Relaxed point defects in BiCoC3O3 (I41/amd)

Each is one defect in a periodic cell, named by the atoms that it adds and removes. Nearby atoms may have rearranged, and its site needn't be the most stable one. Unless it was free, the lattice is the bulk crystal's, which may come from another functional.

Ni in place of one Co atom (Bi16C48Co15NiO48, charge -1, atomic moments summing to 1.4 μB), relaxed in r2SCAN+rVV10:
128
Lattice="-7.6571 -7.6571 -4.5168 7.6571 -7.6571 4.5168 -7.6571 -7.6571 13.5504" pbc="T T T"
C -6.173 -7.175 -2.322
O -5.292 -7.894 -2.144
Co -5.466 -11.567 -0.301
C -4.42 -12.942 0.014
C -4.421 -10.188 -0.005
Bi -7.649 -9.888 -0.037
O -3.669 -6.067 -0.046
C -0.002 -13.497 0.09
C 0.065 -9.549 0.104
C -4.415 -5.197 0.122
O -3.651 -9.338 0.166
O -0.029 -5.872 0.935
O -0.035 -1.877 0.957
O -2.002 -3.881 1.333
O 1.984 -3.887 1.318
Ni 0.013 -13.888 1.822
Co 0.146 -9.342 1.844
C -1.247 -8.308 2.134
C 1.507 -8.255 2.098
O -5.409 -7.492 2.135
C -1.426 -14.88 2.223
Bi -1.492 -11.495 2.237
Bi 1.968 -11.37 2.234
O 2.344 -7.469 2.243
C -6.261 -8.25 2.335
O -2.137 -7.585 2.289
Bi -9.264 -11.494 2.413
Bi -5.986 -11.481 2.406
O -2.305 -15.584 2.455
C -1.981 -3.905 2.492
C 1.98 -3.908 2.477
Co -7.638 -9.288 2.683
Co -7.621 -13.672 2.767
Co -2.173 -3.91 4.233
C -7.637 -9.463 4.42
O -3.92 -9.153 4.38
O -3.944 -13.642 4.471
C -7.601 -13.45 4.498
Bi 0.014 -5.646 4.538
C -3.217 -5.287 4.541
Bi 0.016 -13.062 4.57
C -12.134 -12.872 4.568
C -3.182 -12.781 4.618
C -3.16 -10.008 4.563
Bi 0.072 -9.665 4.593
O 4.036 -9.192 4.584
O -3.972 -16.99 4.73
C 3.276 -10.059 4.697
O -4.005 -6.121 4.707
O 4.021 -6.12 4.703
Co -2.138 -11.394 4.898
Co 2.223 -11.448 4.93
O -7.647 -9.46 5.581
O -7.585 -13.423 5.657
O -9.683 -11.479 5.656
O -5.568 -11.387 5.753
C -1.949 -11.391 6.633
C -9.043 -15.89 6.704
C -6.27 -15.912 6.733
O -2.238 -15.173 6.695
C 2.012 -11.473 6.664
C -6.294 -7.037 6.71
C -9.671 -11.473 6.814
O -2.235 -7.793 6.849
O 2.315 -7.777 6.836
C -1.372 -15.92 6.873
O -5.403 -15.169 6.917
O -9.898 -15.131 6.881
C -5.604 -11.413 6.91
O -5.439 -7.79 6.911
C -1.358 -7.052 7.003
C 1.434 -7.042 6.99
O 2.011 -11.503 7.823
O -1.975 -11.412 7.792
O -0.008 -13.487 7.993
O 0.059 -9.464 8.021
Co -9.864 -11.46 8.551
Co -5.468 -11.446 8.656
O -11.714 -16.91 8.851
O -3.719 -16.895 8.897
Bi -7.663 -13.087 8.877
C -10.893 -12.853 8.859
Bi -7.675 -9.832 8.891
O -3.724 -6.078 8.931
O -11.634 -13.725 9.035
C -4.436 -12.833 8.97
C -4.44 -10.07 9.025
C -4.474 -17.754 9.07
Bi -7.7 -17.499 9.118
C -0.008 -13.482 9.15
C 4.45 -10.186 9.061
O -3.678 -13.689 9.153
C 0.027 -9.455 9.177
O -3.685 -9.221 9.245
Co -5.516 -19.139 9.379
Co -0.018 -13.654 10.896
Co -0.005 -9.282 10.922
C -9.742 -19.155 11.082
C -5.672 -19.138 11.123
O -9.967 -15.497 11.1
O -5.531 -15.463 11.076
Bi -1.658 -11.463 11.138
O -5.528 -7.489 11.14
C -1.408 -14.695 11.177
Bi 1.623 -11.477 11.172
O -2.27 -15.451 11.328
C -9.138 -14.706 11.272
C -6.383 -14.701 11.267
Bi -9.501 -11.447 11.289
C -6.386 -8.249 11.314
Bi -6.12 -11.478 11.364
Co -7.761 -13.661 11.583
Co -7.771 -9.285 11.612
O -9.751 -19.17 12.238
O -5.642 -19.14 12.281
O -7.692 -21.08 12.49
O -7.69 -17.184 12.501
C -3.231 -17.707 13.322
O -4.041 -13.707 13.302
C -7.737 -13.494 13.33
O -3.959 -16.816 13.441
C -7.744 -9.513 13.351
C -3.282 -12.859 13.509
C -3.289 -10.101 13.544
Bi -0.045 -13.114 13.615
Co -2.242 -11.481 13.85
O -2.304 -15.086 15.647
C -1.482 -15.883 15.822

Ni in place of one Co atom (Bi16C48Co15NiO48, charge +1), loosely relaxed in r2SCAN+rVV10:
128
Lattice="-7.6571 -7.6571 -4.5168 7.6571 -7.6571 4.5168 -7.6571 -7.6571 13.5504" pbc="T T T"
C -6.152 -7.141 -2.279
O -5.272 -7.848 -2.077
Co -5.421 -11.484 -0.292
C -4.371 -12.861 0.013
C -4.361 -10.124 0.048
Bi -7.601 -9.846 -0.045
O -3.637 -6.073 -0.039
C 0.021 -13.551 0.101
C -4.387 -5.211 0.114
C 0.045 -9.434 0.21
O -3.583 -9.294 0.272
O 0.064 -5.886 0.975
O 0.033 -1.753 0.968
O -1.961 -3.823 1.281
O 2.019 -3.801 1.319
Ni 0.047 -13.799 1.879
Co 0.049 -9.303 1.974
C -1.406 -14.799 2.249
Bi -1.564 -11.455 2.202
Bi 1.665 -11.458 2.223
O -5.42 -7.479 2.168
C 1.433 -8.253 2.276
C -1.325 -8.242 2.272
O -2.289 -15.503 2.45
Bi -9.287 -11.492 2.408
Bi -6.003 -11.487 2.423
C -6.263 -8.247 2.366
O -2.174 -7.48 2.447
C -1.954 -3.823 2.44
O 2.285 -7.497 2.461
C 2.049 -3.812 2.476
Co -7.637 -13.674 2.664
Co -7.644 -9.293 2.669
Co -2.134 -3.825 4.186
O -3.939 -13.717 4.409
C -7.665 -13.481 4.409
C -7.682 -9.494 4.413
O -3.924 -9.22 4.384
C -12.13 -12.875 4.498
O 4.014 -9.23 4.47
Bi 0.056 -5.463 4.459
C -3.18 -5.208 4.486
C -3.19 -12.858 4.585
C -3.177 -10.081 4.567
C 3.262 -10.093 4.621
O -3.94 -16.906 4.691
Bi 0.04 -13.072 4.675
Bi 0.043 -9.801 4.698
O -3.943 -6.061 4.659
O 4.059 -6.046 4.723
Co -2.132 -11.468 4.881
Co 2.206 -11.477 4.904
O -7.683 -13.461 5.566
O -7.714 -9.52 5.57
O -5.605 -11.471 5.722
O -9.768 -11.507 5.763
O -2.199 -15.133 6.64
C -2.034 -11.458 6.635
O -2.199 -7.824 6.63
C -6.323 -7.053 6.626
C -9.088 -15.912 6.677
C -6.316 -15.912 6.674
C 2.069 -11.471 6.655
O 2.254 -7.821 6.688
O -5.469 -7.814 6.801
C -1.358 -7.057 6.845
C -1.363 -15.906 6.852
O -9.944 -15.158 6.871
O -5.458 -15.159 6.858
C -9.752 -11.501 6.92
C -5.661 -11.478 6.88
C 1.404 -7.057 6.879
O -2.089 -11.453 7.787
O 2.09 -11.466 7.808
O -0.018 -13.414 7.941
O -0.006 -9.522 7.977
Co -5.529 -11.483 8.625
Co -9.897 -11.5 8.67
O -3.702 -16.924 8.835
O -3.713 -6.068 8.817
O -11.677 -16.903 8.894
Bi -7.704 -13.122 8.893
C -4.483 -12.867 8.932
C -4.494 -10.094 8.941
Bi -7.716 -9.859 8.889
C -4.466 -17.773 9.022
C -10.942 -12.878 8.985
C 4.477 -10.101 9.019
Bi -7.694 -17.503 9.082
O -3.722 -13.72 9.108
C -0.039 -13.446 9.102
C -0.029 -9.494 9.137
O -3.742 -9.234 9.124
O -11.713 -13.721 9.179
Co -5.518 -19.15 9.332
Co -0.048 -13.663 10.839
Co -0.044 -9.295 10.876
C -5.691 -19.152 11.077
C -9.655 -19.132 11.099
O -5.433 -15.48 11.083
Bi -1.694 -11.472 11.149
Bi 1.601 -11.476 11.131
O -5.459 -7.489 11.076
O -9.904 -15.48 11.17
C -1.434 -14.703 11.164
C -9.047 -14.719 11.332
C -6.279 -14.715 11.278
Bi -6.032 -11.486 11.35
C -6.303 -8.257 11.269
O -2.286 -15.457 11.369
Bi -9.305 -11.498 11.375
Co -7.659 -13.678 11.621
Co -7.68 -9.297 11.616
O -5.696 -19.153 12.236
O -9.619 -19.121 12.258
O -7.672 -21.177 12.506
O -7.626 -17.065 12.608
O -4.031 -13.714 13.409
C -7.621 -13.517 13.367
C -7.647 -9.451 13.359
C -3.292 -17.786 13.513
Bi -0.042 -13.133 13.57
C -3.267 -12.863 13.583
C -3.26 -10.102 13.58
O -4.067 -16.951 13.723
Co -2.209 -11.484 13.875
O -2.277 -15.166 15.669
C -1.417 -15.924 15.832

Ni in place of one Co atom (Bi16C48Co15NiO48, charge -3), relaxed in r2SCAN+rVV10:
128
Lattice="-7.6571 -7.6571 -4.5168 7.6571 -7.6571 4.5168 -7.6571 -7.6571 13.5504" pbc="T T T"
C -6.166 -7.22 -2.367
O -5.291 -7.932 -2.138
Co -5.396 -11.62 -0.197
O -3.687 -6.018 -0.149
C -0.03 -13.553 0.013
Bi -7.599 -9.945 0.036
C 0.015 -9.525 0.02
C -4.423 -5.132 -0.025
C -4.369 -12.995 0.139
C -4.37 -10.228 0.055
O -3.596 -9.37 0.182
O 0.004 -5.802 1.067
O 0.046 -2.003 1.135
O 2.115 -3.988 1.422
O -2.077 -3.884 1.398
Ni 0.034 -13.919 1.755
Co 0.028 -9.276 1.761
C -1.367 -8.239 2.026
C 1.416 -8.232 2.034
Bi -1.541 -11.475 2.145
Bi 1.61 -11.48 2.142
O -5.465 -7.416 2.119
C -1.39 -14.886 2.234
O -2.249 -7.503 2.162
O 2.286 -7.488 2.198
C -6.295 -8.188 2.37
O -2.253 -15.597 2.511
Bi -9.24 -11.475 2.471
Bi -6.021 -11.442 2.483
C 2.068 -3.993 2.58
C -1.982 -3.92 2.553
Co -7.652 -9.234 2.741
Co -7.607 -13.668 2.859
O -3.945 -9.064 4.238
Co -2.144 -3.929 4.294
C -3.174 -9.907 4.428
O -3.964 -13.571 4.499
C -12.11 -12.973 4.456
Bi 0.014 -12.967 4.526
C -7.7 -9.465 4.474
Bi 0.053 -9.382 4.509
O 4.07 -9.134 4.489
C -7.608 -13.389 4.585
C -3.192 -12.709 4.568
C 3.273 -9.973 4.553
Bi 0.048 -5.806 4.642
C -3.183 -5.31 4.562
O -3.905 -16.973 4.748
O -3.987 -6.14 4.659
Co 2.238 -11.366 4.778
Co -2.166 -11.295 4.776
O 4.087 -6.163 4.826
O -7.755 -9.533 5.63
O -7.595 -13.294 5.739
O -5.546 -11.266 5.835
O -9.789 -11.488 5.854
C -6.309 -7.062 6.425
C 2.087 -11.405 6.517
C -2.032 -11.238 6.517
C -9.023 -15.859 6.615
C -6.27 -15.877 6.626
O -5.436 -7.807 6.588
O -2.224 -15.116 6.668
O -5.409 -15.131 6.842
C -1.374 -15.873 6.886
O -9.871 -15.105 6.856
O -2.2 -7.806 6.912
C -9.732 -11.451 7.013
C -5.663 -11.275 6.991
O 2.364 -7.736 6.974
C -1.336 -7.056 7.091
C 1.466 -7.018 7.117
O 2.175 -11.467 7.67
O -2.127 -11.228 7.67
O -0.062 -13.257 7.787
O 0.108 -9.544 7.878
Co -9.933 -11.441 8.747
Co -5.508 -11.318 8.727
O -3.722 -16.996 8.814
C -0.047 -13.373 8.943
O -3.634 -6.131 8.851
C -4.483 -17.859 8.972
Bi -7.698 -17.58 8.969
O -3.688 -13.562 9.045
Bi -7.687 -13.055 8.999
C -4.469 -12.707 8.954
C 0.054 -9.479 9.038
C -10.925 -12.847 9.053
C 4.5 -10.189 9.109
C -4.51 -9.925 9.085
Bi -7.708 -9.457 9.056
O -11.68 -13.715 9.215
Co -5.496 -19.258 9.258
O -3.735 -9.08 9.265
Co -0.039 -13.677 10.66
Co 0.007 -9.231 10.761
C -1.455 -14.683 10.937
C -9.689 -19.266 10.965
C -5.713 -19.271 10.99
O -5.465 -15.521 11.063
O -2.346 -15.407 11.088
Bi 1.577 -11.478 11.092
Bi -1.629 -11.441 11.078
O -9.908 -15.535 11.192
C -6.308 -14.767 11.319
C -9.052 -14.775 11.387
Bi -9.285 -11.531 11.412
Bi -6.085 -11.511 11.411
O -5.416 -7.517 11.405
C -6.293 -8.264 11.53
Co -7.675 -13.748 11.729
Co -7.688 -9.296 11.806
O -9.736 -19.23 12.126
O -5.672 -19.263 12.151
O -7.743 -21.142 12.416
O -7.664 -17.258 12.418
O -4.017 -13.862 13.283
Bi -0.019 -13.522 13.406
C -3.242 -13.011 13.432
O -4.063 -9.366 13.434
C -3.315 -17.72 13.535
C -7.656 -13.51 13.456
C -3.28 -10.221 13.514
C -7.654 -9.575 13.527
O -4.137 -16.905 13.645
Co -2.244 -11.608 13.751
O -2.328 -15.227 15.841
C -1.441 -15.952 16.024

Ni in place of one Co atom (Bi16C48Co15NiO48, atomic moments summing to 0.7 μB), loosely relaxed in r2SCAN+rVV10:
128
Lattice="-7.6571 -7.6571 -4.5168 7.6571 -7.6571 4.5168 -7.6571 -7.6571 13.5504" pbc="T T T"
C -6.195 -7.195 -2.362
O -5.313 -7.901 -2.151
Co -5.475 -11.584 -0.283
O -3.659 -6.006 -0.16
C -0.008 -13.533 0.017
C -4.435 -12.966 0.022
C -4.43 -10.206 0.01
Bi -7.647 -9.902 -0.034
C -4.415 -5.145 -0.001
C -0.027 -9.492 0.075
O -3.66 -9.357 0.186
O -0.015 -5.845 0.988
O 0.002 -1.886 1.005
O -2.048 -3.861 1.343
O 2.026 -3.898 1.331
Ni 0.009 -13.873 1.766
Co 0 -9.299 1.822
C -1.388 -8.254 2.115
C 1.389 -8.252 2.092
O -5.447 -7.474 2.084
C -1.434 -14.852 2.194
Bi -1.584 -11.477 2.171
Bi 1.595 -11.477 2.152
O 2.257 -7.505 2.245
C -6.284 -8.242 2.313
O -2.255 -7.508 2.273
O -2.306 -15.56 2.436
Bi -9.286 -11.487 2.444
Bi -6.021 -11.48 2.432
C -2.013 -3.897 2.501
C 2 -3.923 2.489
Co -7.652 -9.287 2.673
Co -7.644 -13.668 2.787
Co -2.185 -3.911 4.245
C -7.655 -9.467 4.414
O 4.041 -9.183 4.379
O -3.937 -9.136 4.371
O -3.951 -13.638 4.456
C -7.633 -13.427 4.519
C -3.173 -9.989 4.531
C 3.256 -10.022 4.522
C -3.237 -5.285 4.544
Bi 0.025 -13.04 4.552
C -12.119 -12.869 4.562
C -3.189 -12.778 4.581
Bi 0.033 -9.573 4.566
Bi -0.002 -5.635 4.557
O -3.966 -16.974 4.737
O -4.026 -6.119 4.701
O 4.002 -6.15 4.705
Co -2.14 -11.38 4.833
Co 2.206 -11.401 4.801
O -7.662 -9.486 5.574
O -7.619 -13.38 5.677
O -9.744 -11.453 5.771
O -5.546 -11.385 5.777
C 2.043 -11.424 6.545
O -2.209 -15.129 6.648
C -1.976 -11.38 6.575
C -9.044 -15.894 6.703
C -6.277 -15.906 6.712
C -6.296 -7.048 6.688
O 2.289 -7.774 6.841
C -1.369 -15.899 6.851
O -5.421 -15.151 6.901
O -9.894 -15.133 6.9
C -9.704 -11.467 6.928
C -5.596 -11.423 6.932
O -5.452 -7.811 6.9
O -2.245 -7.802 6.858
C -1.379 -7.053 7.023
C 1.411 -7.038 7.009
O 2.077 -11.464 7.701
O -2.022 -11.403 7.731
O 0.003 -13.431 7.973
O 0.047 -9.505 8.006
Co -9.847 -11.484 8.676
Co -5.465 -11.465 8.681
O -11.684 -16.912 8.883
O -3.709 -16.893 8.869
Bi -7.648 -13.119 8.911
Bi -7.662 -9.83 8.926
O -3.707 -6.075 8.93
C -4.463 -17.752 9.048
C -10.884 -12.873 8.978
C -4.422 -12.854 8.97
C -4.434 -10.081 9.025
Bi -7.689 -17.505 9.105
O -3.663 -13.71 9.138
C -0.003 -13.459 9.131
C 4.445 -10.178 9.07
O -11.645 -13.727 9.155
C 0.02 -9.477 9.163
O -3.683 -9.225 9.229
Co -5.505 -19.137 9.36
Co -0.014 -13.656 10.876
Co -0.007 -9.282 10.906
C -9.72 -19.167 11.088
C -5.655 -19.129 11.106
O -9.908 -15.465 11.137
O -5.433 -15.493 11.121
Bi -1.651 -11.47 11.137
C -1.396 -14.703 11.183
Bi 1.631 -11.477 11.155
O -5.435 -7.49 11.163
C -9.047 -14.712 11.318
C -6.28 -14.727 11.312
C -6.28 -8.259 11.343
O -2.246 -15.464 11.375
Bi -9.3 -11.497 11.395
Bi -6.014 -11.495 11.4
Co -7.658 -13.683 11.636
Co -7.66 -9.304 11.657
O -9.741 -19.184 12.246
O -5.622 -19.127 12.264
O -7.673 -21.108 12.419
O -7.708 -17.167 12.469
O -4.001 -13.738 13.342
C -7.663 -13.505 13.382
C -7.658 -9.514 13.398
C -3.235 -17.764 13.509
C -3.251 -12.878 13.532
Bi -0.024 -13.124 13.593
C -3.264 -10.11 13.565
O -4.003 -16.916 13.69
Co -2.216 -11.493 13.859
O -2.235 -15.16 15.659
C -1.386 -15.922 15.852
